Relaxed structures from a DFT study of the etch step (*Ge)2(*GeH)GeH + CF2(g) → (*Ge)2GeH-CF2-*GeH (CF2 inserting into the Ge-Ge dimer bond) on Ge(100)-(2×1), with one H on each dimer atom

They can include metastable forms, forms that only their symmetry keeps from distorting, and reference structures, such as a clean host or a free molecule. Many lattices were held, and may come from another functional. Learned potentials proposed many of the starting structures, and made any amorphous part.

A slab (1 C, 2 F, 56 Ge and 24 H atoms), relaxed in r2SCAN+rVV10 with the first 32 atoms held:
83
Lattice="11.3135 0 0 0 11.3135 0 0 0 25" pbc="T T F"
H 3.677 0.849 6.007
H 9.331 0.846 6
H 4.808 1.98 6.007
H 10.467 1.982 6
H 0.846 3.674 6
H 6.505 3.677 6.007
H 1.982 4.811 6
H 7.637 4.808 6.007
H 3.674 6.503 6
H 9.334 6.505 6.007
H 4.811 7.639 6
H 10.465 7.637 6.007
H 0.849 9.334 6.007
H 6.503 9.331 6
H 1.98 10.465 6.007
H 7.639 10.467 6
Ge 2.828 0 6.937
Ge 8.485 0 6.937
Ge 0 2.828 6.937
Ge 5.657 2.828 6.937
Ge 2.828 5.657 6.937
Ge 8.485 5.657 6.937
Ge 0 8.485 6.937
Ge 5.657 8.485 6.937
Ge 1.414 1.414 8.352
Ge 7.071 1.414 8.352
Ge 4.243 4.243 8.352
Ge 9.899 4.243 8.352
Ge 1.414 7.071 8.352
Ge 7.071 7.071 8.352
Ge 4.243 9.899 8.352
Ge 9.899 9.899 8.352
Ge 11.296 0.02 9.762
Ge 8.512 2.803 9.765
Ge 2.803 2.852 9.763
Ge 0.022 5.633 9.763
Ge 5.64 5.677 9.763
Ge 2.856 8.459 9.762
Ge 8.462 8.507 9.764
Ge 5.679 11.29 9.762
Ge 4.242 1.414 11.089
Ge 7.078 4.243 11.096
Ge 9.899 7.068 11.095
Ge 1.418 9.895 11.091
Ge 9.904 1.411 11.265
Ge 1.411 4.243 11.265
Ge 4.25 7.069 11.264
Ge 7.072 9.898 11.264
Ge 5.657 2.828 12.455
Ge 8.49 5.656 12.473
Ge 0.004 8.483 12.457
Ge 2.833 11.31 12.459
Ge 11.312 2.829 12.735
Ge 2.833 5.656 12.722
Ge 5.663 8.482 12.734
Ge 8.491 11.308 12.727
Ge 1.503 1.334 14.02
Ge 6.993 1.495 14.013
Ge 4.329 4.163 14.016
Ge 9.823 4.326 14.043
Ge 7.163 6.993 14.038
Ge 1.338 7.15 14.014
Ge 9.986 9.812 14.022
Ge 4.164 9.977 14.024
Ge 5.133 0.529 15.28
Ge 3.367 2.299 15.279
Ge 7.946 3.361 15.288
Ge 6.182 5.13 15.286
Ge 10.8 6.192 15.295
Ge 9.03 7.954 15.303
Ge 2.299 9.012 15.283
Ge 0.536 10.785 15.28
H 5.516 0.154 16.732
H 2.986 2.681 16.73
H 8.3 2.937 16.73
H 5.77 5.5 16.721
H 11.229 5.825 16.732
H 2.676 8.629 16.734
H 0.153 11.164 16.731
H 8.654 8.35 16.75
C 8.526 5.278 18.016
F 9.545 4.776 18.663
F 7.524 5.169 18.849

A slab (1 C, 2 F, 56 Ge and 24 H atoms), relaxed in r2SCAN+rVV10 with the first 32 atoms held:
83
Lattice="11.3135 0 0 0 11.3135 0 0 0 25" pbc="T T F"
H 3.677 0.849 6.007
H 9.331 0.846 6
H 4.808 1.98 6.007
H 10.467 1.982 6
H 0.846 3.674 6
H 6.505 3.677 6.007
H 1.982 4.811 6
H 7.637 4.808 6.007
H 3.674 6.503 6
H 9.334 6.505 6.007
H 4.811 7.639 6
H 10.465 7.637 6.007
H 0.849 9.334 6.007
H 6.503 9.331 6
H 1.98 10.465 6.007
H 7.639 10.467 6
Ge 2.828 0 6.937
Ge 8.485 0 6.937
Ge 0 2.828 6.937
Ge 5.657 2.828 6.937
Ge 2.828 5.657 6.937
Ge 8.485 5.657 6.937
Ge 0 8.485 6.937
Ge 5.657 8.485 6.937
Ge 1.414 1.414 8.352
Ge 7.071 1.414 8.352
Ge 4.243 4.243 8.352
Ge 9.899 4.243 8.352
Ge 1.414 7.071 8.352
Ge 7.071 7.071 8.352
Ge 4.243 9.899 8.352
Ge 9.899 9.899 8.352
Ge 11.295 0.02 9.762
Ge 8.511 2.804 9.764
Ge 2.803 2.853 9.762
Ge 0.021 5.635 9.763
Ge 5.638 5.676 9.763
Ge 2.856 8.458 9.763
Ge 8.461 8.508 9.762
Ge 5.679 11.291 9.762
Ge 4.243 1.416 11.09
Ge 7.076 4.243 11.096
Ge 9.897 7.07 11.094
Ge 1.418 9.896 11.09
Ge 9.905 1.414 11.264
Ge 1.413 4.244 11.265
Ge 4.248 7.068 11.264
Ge 7.071 9.899 11.264
Ge 5.659 2.826 12.457
Ge 8.489 5.654 12.47
Ge 0.004 8.482 12.457
Ge 2.833 11.311 12.457
Ge 0.002 2.83 12.733
Ge 2.833 5.654 12.726
Ge 5.662 8.48 12.731
Ge 8.491 11.31 12.723
Ge 1.501 1.331 14.02
Ge 6.997 1.495 14.015
Ge 4.33 4.16 14.021
Ge 9.821 4.324 14.038
Ge 7.159 6.988 14.035
Ge 1.337 7.15 14.018
Ge 9.985 9.814 14.018
Ge 4.164 9.977 14.02
Ge 5.135 0.527 15.278
Ge 3.366 2.294 15.28
Ge 7.955 3.352 15.29
Ge 6.192 5.12 15.29
Ge 10.791 6.191 15.293
Ge 9.024 7.959 15.293
Ge 2.3 9.014 15.282
Ge 0.533 10.782 15.282
H 5.515 0.148 16.73
H 2.985 2.674 16.731
H 8.33 2.945 16.727
H 5.79 5.495 16.73
H 11.202 5.817 16.737
H 8.646 8.374 16.733
H 2.679 8.633 16.733
H 0.15 11.162 16.733
C 8.523 5.68 18.14
F 7.875 4.88 18.943
F 9.168 6.491 18.934

A slab (1 C, 2 F, 56 Ge and 24 H atoms), relaxed in r2SCAN+rVV10 with the first 32 atoms held:
83
Lattice="11.3135 0 0 0 11.3135 0 0 0 25" pbc="T T F"
H 3.677 0.849 6.007
H 9.331 0.846 6
H 4.808 1.98 6.007
H 10.467 1.982 6
H 0.846 3.674 6
H 6.505 3.677 6.007
H 1.982 4.811 6
H 7.637 4.808 6.007
H 3.674 6.503 6
H 9.334 6.505 6.007
H 4.811 7.639 6
H 10.465 7.637 6.007
H 0.849 9.334 6.007
H 6.503 9.331 6
H 1.98 10.465 6.007
H 7.639 10.467 6
Ge 2.828 0 6.937
Ge 8.485 0 6.937
Ge 0 2.828 6.937
Ge 5.657 2.828 6.937
Ge 2.828 5.657 6.937
Ge 8.485 5.657 6.937
Ge 0 8.485 6.937
Ge 5.657 8.485 6.937
Ge 1.414 1.414 8.352
Ge 7.071 1.414 8.352
Ge 4.243 4.243 8.352
Ge 9.899 4.243 8.352
Ge 1.414 7.071 8.352
Ge 7.071 7.071 8.352
Ge 4.243 9.899 8.352
Ge 9.899 9.899 8.352
Ge 11.293 0.02 9.763
Ge 2.815 2.849 9.765
Ge 8.515 2.798 9.763
Ge 0.01 5.639 9.762
Ge 5.633 5.681 9.762
Ge 2.854 8.46 9.763
Ge 8.465 8.499 9.765
Ge 5.674 11.303 9.763
Ge 4.257 1.43 11.119
Ge 7.075 4.239 11.084
Ge 9.884 7.057 11.118
Ge 1.417 9.897 11.091
Ge 1.412 4.245 11.237
Ge 7.069 9.902 11.239
Ge 9.903 1.409 11.268
Ge 4.244 7.071 11.267
Ge 2.831 0.002 12.461
Ge 5.684 2.856 12.493
Ge 8.46 5.629 12.494
Ge -0.001 8.482 12.46
Ge 0.021 2.833 12.709
Ge 2.807 5.653 12.708
Ge 5.661 8.507 12.71
Ge 8.482 11.292 12.712
Ge 1.5 1.335 14.02
Ge 6.997 1.464 14.016
Ge 4.289 4.169 14.014
Ge 9.853 4.317 14.017
Ge 7.146 7.024 14.014
Ge 1.329 7.151 14.02
Ge 9.98 9.811 14.021
Ge 4.163 9.984 14.021
Ge 5.126 0.528 15.295
Ge 3.358 2.297 15.295
Ge 10.787 6.188 15.297
Ge 9.018 7.955 15.296
Ge 2.3 9.014 15.28
Ge 0.529 10.785 15.279
Ge 8.314 3.002 15.37
Ge 5.824 5.491 15.367
C 7.07 4.25 16.37
H 9.057 2.257 16.497
H 5.076 6.24 16.487
H 5.51 0.146 16.742
H 2.976 2.683 16.741
H 11.169 5.804 16.744
H 8.63 8.34 16.741
H 2.679 8.635 16.73
H 0.148 11.165 16.728
F 6.295 3.474 17.217
F 7.853 5.034 17.204

A slab (1 C, 2 F, 56 Ge and 24 H atoms), relaxed in r2SCAN+rVV10 with the first 32 atoms held:
83
Lattice="11.3135 0 0 0 11.3135 0 0 0 25" pbc="T T F"
H 3.677 0.848 6.007
H 9.331 0.846 6
H 4.808 1.98 6.007
H 10.467 1.982 6
H 0.846 3.674 6
H 6.505 3.677 6.007
H 1.982 4.811 6
H 7.637 4.808 6.007
H 3.674 6.503 6
H 9.334 6.505 6.007
H 4.811 7.639 6
H 10.465 7.637 6.007
H 0.848 9.334 6.007
H 6.503 9.331 6
H 1.98 10.465 6.007
H 7.639 10.467 6
Ge 2.828 0 6.937
Ge 8.485 0 6.937
Ge 0 2.828 6.937
Ge 5.657 2.828 6.937
Ge 2.828 5.657 6.937
Ge 8.485 5.657 6.937
Ge 0 8.485 6.937
Ge 5.657 8.485 6.937
Ge 1.414 1.414 8.352
Ge 7.071 1.414 8.352
Ge 4.243 4.243 8.352
Ge 9.899 4.243 8.352
Ge 1.414 7.071 8.352
Ge 7.071 7.071 8.352
Ge 4.243 9.899 8.352
Ge 9.899 9.899 8.352
Ge 11.293 0.019 9.764
Ge 2.815 2.849 9.765
Ge 8.515 2.798 9.763
Ge 0.009 5.64 9.763
Ge 5.633 5.68 9.763
Ge 2.853 8.461 9.764
Ge 8.464 8.5 9.765
Ge 5.673 11.304 9.763
Ge 4.254 1.429 11.122
Ge 7.075 4.241 11.084
Ge 9.884 7.06 11.12
Ge 1.417 9.897 11.097
Ge 1.412 4.246 11.238
Ge 7.068 9.902 11.238
Ge 9.904 1.409 11.268
Ge 4.243 7.071 11.267
Ge 2.83 0.002 12.468
Ge 5.683 2.856 12.493
Ge 8.461 5.631 12.493
Ge 11.312 8.484 12.467
Ge 0.022 2.832 12.71
Ge 2.804 5.655 12.71
Ge 5.66 8.508 12.71
Ge 8.48 11.29 12.71
Ge 1.499 1.337 14.029
Ge 6.996 1.462 14.013
Ge 4.287 4.169 14.013
Ge 9.852 4.316 14.015
Ge 7.146 7.026 14.013
Ge 1.328 7.151 14.028
Ge 9.978 9.814 14.027
Ge 4.164 9.985 14.028
Ge 5.128 0.53 15.3
Ge 3.359 2.299 15.302
Ge 10.782 6.186 15.301
Ge 9.014 7.955 15.301
Ge 2.3 9.015 15.287
Ge 0.528 10.786 15.288
Ge 8.314 2.999 15.365
Ge 5.825 5.489 15.362
C 7.068 4.245 16.361
H 9.055 2.256 16.494
H 5.081 6.235 16.487
H 5.518 0.147 16.745
H 2.979 2.689 16.747
H 11.165 5.799 16.747
H 8.624 8.338 16.746
H 2.679 8.634 16.737
H 0.145 11.166 16.737
F 6.289 3.465 17.201
F 7.849 5.025 17.2
